Relaxed structures from a DFT study of CH3CCH2N(CH3)CH3 adsorbed on Ni/Si-terminated NiSi(111)

They can include metastable forms and reference structures, such as a clean host or a free molecule. Learned potentials proposed many of the starting structures, and made any amorphous part.

A slab (C5H11NNi42Si48), relaxed in rev-vdW-DF2 with the first 51 atoms held:
107
Lattice="12.2077 0 0 -3.6401 9.4845 0 0 0 25" pbc="T T F"
Si 10.925 0.632 6
Si 5.643 3.794 6
Si 0.36 6.955 6
Ni 10.224 2.833 6.214
Ni 4.942 5.995 6.214
Ni -0.341 9.156 6.214
Si 5.426 0.475 6.349
Si 0.144 3.637 6.349
Si 7.069 6.798 6.349
Si 1.746 1.488 6.425
Si 8.671 4.65 6.425
Si 3.389 7.811 6.425
Ni 3.874 2.291 6.56
Ni -1.409 5.453 6.56
Ni 5.516 8.614 6.56
Si 8.455 1.331 6.774
Si 3.172 4.492 6.774
Si -2.11 7.654 6.774
Ni 6.365 2.25 7.511
Ni 1.083 5.412 7.511
Ni 8.008 8.573 7.511
Ni -0.119 1.743 7.78
Ni 6.806 4.905 7.78
Ni 1.523 8.066 7.78
Si 9.998 2.662 8.517
Si 4.716 5.824 8.517
Si -0.567 8.985 8.517
Ni 2.372 1.702 8.731
Ni 9.297 4.863 8.731
Ni 4.015 8.025 8.731
Si 6.102 0.357 8.942
Si 4.499 2.505 8.866
Si 0.82 3.518 8.942
Si -0.783 5.667 8.866
Si 7.745 6.68 8.942
Si 6.142 8.828 8.866
Ni 8.229 1.16 9.077
Ni 2.947 4.321 9.077
Ni -2.336 7.483 9.077
Si 0.603 0.2 9.291
Si 7.528 3.361 9.291
Si 2.246 6.522 9.291
Ni 10.721 1.119 10.028
Ni 5.438 4.28 10.028
Ni 0.156 7.441 10.028
Ni 4.236 0.612 10.296
Ni -1.046 3.773 10.296
Ni 5.879 6.934 10.296
Si 2.147 1.531 11.033
Si 9.072 4.692 11.033
Si 3.789 7.854 11.033
Ni 6.723 0.581 11.246
Ni 1.446 3.71 11.209
Ni 8.372 6.881 11.198
Si 8.866 1.352 11.413
Si 3.573 4.517 11.404
Si -1.709 7.666 11.434
Si 5.17 2.39 11.46
Si -0.115 5.519 11.502
Si 6.828 8.688 11.485
Ni 0.399 0.015 11.602
Ni 7.306 3.173 11.586
Ni 2.021 6.335 11.587
Si 1.357 8.551 11.727
Si -0.332 2.23 11.792
Si 6.615 5.395 11.786
Ni 4.498 6.3 12.542
Ni 9.767 3.145 12.551
Ni -0.839 9.443 12.61
Ni 3.277 2.624 12.834
Ni 4.943 8.943 12.846
Ni -1.992 5.791 12.888
Si 6.547 0.255 13.638
Si 1.242 3.453 13.587
Si 8.184 6.632 13.57
Ni 5.721 2.499 13.694
Ni 0.446 5.676 13.744
Ni 7.38 8.875 13.707
Si 7.858 3.218 13.948
Ni 1.201 8.138 13.879
Si 9.487 1.249 14.033
Ni -0.528 1.897 13.989
Si 4.239 4.396 13.989
Ni 6.432 5.026 13.973
Si 2.592 6.316 13.954
Si 0.934 0.14 14.111
Si -0.994 7.515 14.061
Si 4.173 0.902 14.159
Si 5.854 7.245 14.243
Si -1.107 4.093 14.277
C -1.837 8.541 15.514
H 8.67 7.201 15.93
H 1.833 1.981 15.991
N 3.654 0.88 16.081
H 3.31 2.977 16.194
C -0.718 9.087 16.431
C 2.811 2.044 16.486
C -2.764 7.773 16.461
H 0.065 8.316 16.542
H 5.567 0.099 16.589
H 5.421 1.881 16.7
C 4.912 0.928 16.89
H -2.185 7.05 17.065
H 8.923 8.457 17.154
H -1.144 9.272 17.434
H 2.679 2.016 17.579
H 4.653 0.838 17.957

A slab (C5H11NNi42Si48), relaxed in rev-vdW-DF2 with the first 51 atoms held:
107
Lattice="12.2077 0 0 -3.6401 9.4845 0 0 0 25" pbc="T T F"
Si 10.925 0.632 6
Si 5.643 3.794 6
Si 0.36 6.955 6
Ni 10.224 2.833 6.214
Ni 4.942 5.995 6.214
Ni -0.341 9.156 6.214
Si 5.426 0.475 6.349
Si 0.144 3.637 6.349
Si 7.069 6.798 6.349
Si 1.746 1.488 6.425
Si 8.671 4.65 6.425
Si 3.389 7.811 6.425
Ni 3.874 2.291 6.56
Ni -1.409 5.453 6.56
Ni 5.516 8.614 6.56
Si 8.455 1.331 6.774
Si 3.172 4.492 6.774
Si -2.11 7.654 6.774
Ni 6.365 2.25 7.511
Ni 1.083 5.412 7.511
Ni 8.008 8.573 7.511
Ni -0.119 1.743 7.78
Ni 6.806 4.905 7.78
Ni 1.523 8.066 7.78
Si 9.998 2.662 8.517
Si 4.716 5.824 8.517
Si -0.567 8.985 8.517
Ni 2.372 1.702 8.731
Ni 9.297 4.863 8.731
Ni 4.015 8.025 8.731
Si 6.102 0.357 8.942
Si 4.499 2.505 8.866
Si 0.82 3.518 8.942
Si -0.783 5.667 8.866
Si 7.745 6.68 8.942
Si 6.142 8.828 8.866
Ni 8.229 1.16 9.077
Ni 2.947 4.321 9.077
Ni -2.336 7.483 9.077
Si 0.603 0.2 9.291
Si 7.528 3.361 9.291
Si 2.246 6.522 9.291
Ni 10.721 1.119 10.028
Ni 5.438 4.28 10.028
Ni 0.156 7.441 10.028
Ni 4.236 0.612 10.296
Ni -1.046 3.773 10.296
Ni 5.879 6.934 10.296
Si 2.147 1.531 11.033
Si 9.072 4.692 11.033
Si 3.789 7.854 11.033
Ni 6.732 0.552 11.198
Ni 1.443 3.745 11.242
Ni 8.363 6.867 11.228
Si 8.86 1.335 11.44
Si 3.587 4.518 11.414
Si -1.716 7.664 11.406
Si 5.175 2.363 11.469
Si -0.114 5.55 11.461
Si 6.798 8.68 11.519
Ni 0.376 0.004 11.583
Ni 7.317 3.165 11.589
Ni 2.024 6.334 11.586
Si -0.277 2.223 11.711
Si 6.59 5.391 11.796
Si 1.335 8.554 11.786
Ni -0.783 9.45 12.525
Ni 9.738 3.112 12.59
Ni 4.481 6.314 12.554
Ni 3.288 2.617 12.834
Ni -2.006 5.77 12.858
Ni 4.936 8.998 12.935
Si 6.518 0.314 13.571
Si 1.275 3.417 13.628
Si 8.167 6.584 13.633
Ni 5.681 2.545 13.687
Ni 0.447 5.649 13.69
Ni 7.375 8.83 13.759
Ni -0.421 1.794 13.855
Si -2.679 9.452 13.944
Si 7.794 3.263 13.986
Si 4.186 4.41 14.039
Ni 6.376 5.058 13.992
Si 2.575 6.38 13.95
Si -1.039 7.551 13.981
Ni 1.147 8.181 13.973
Si -1.085 4.032 14.146
Si 9.616 1.232 14.153
Si 4.183 0.908 14.251
Si 5.813 7.26 14.274
C 8.657 2.29 15.479
H 7.139 0.752 15.909
N -1.508 3.926 16.095
H -2.159 5.945 16.219
C 7.721 1.529 16.424
H -0.563 2.04 16.392
C 9.323 3.358 16.384
H 8.648 4.23 16.435
H 0.52 3.457 16.543
H -0.425 5.687 16.577
C -1.437 5.284 16.714
C -0.482 3.069 16.768
H 6.996 2.202 16.915
H 8.312 1.026 17.211
H 9.396 2.954 17.41
H -1.674 5.202 17.787
H -0.663 3.097 17.855
